Relaxed structures from a DFT study of the gas-phase ligand exchange TiCl4 + AlH(CH3)2 → TiHCl3 + Al(CH3)2Cl

They can include metastable forms and fragments. Learned potentials proposed many of the starting structures.

The products' complex (1 Al, 2 C, 4 Cl, 7 H and 1 Ti atoms, singlet), relaxed in ωB97X-D3(BJ):
15
pbc="F F F"
Ti -0.342 0.995 2.346
Cl -2.357 1.741 2.162
Cl 1.106 1.435 0.478
Cl 0.746 2.291 3.709
Cl -0.539 -1.177 1.31
Al 0.227 -0.352 -0.682
C -1.299 0.313 -1.676
H -1.962 0.924 -1.042
H -0.984 0.94 -2.528
H -1.903 -0.514 -2.085
C 1.696 -1.458 -1.295
H 2.242 -0.976 -2.124
H 2.421 -1.657 -0.489
H 1.336 -2.433 -1.666
H -0.387 -0.07 3.583

An intermediate (1 Al, 2 C, 4 Cl, 7 H and 1 Ti atoms, singlet), relaxed in ωB97X-D3(BJ):
15
pbc="F F F"
Ti 1.191 -1.381 1.516
Cl 1.958 -1.283 3.572
Cl 2.964 -1.735 0.336
Cl 0.354 0.815 1.807
Cl -0.132 -3.086 1.57
Al -0.331 0.442 -0.351
C 0.783 1.495 -1.543
H 0.516 2.565 -1.504
H 0.67 1.171 -2.591
H 1.851 1.409 -1.282
C -2.257 0.197 -0.355
H -2.785 1.156 -0.217
H -2.606 -0.229 -1.311
H -2.583 -0.481 0.45
H 0.405 -1.054 -0.098
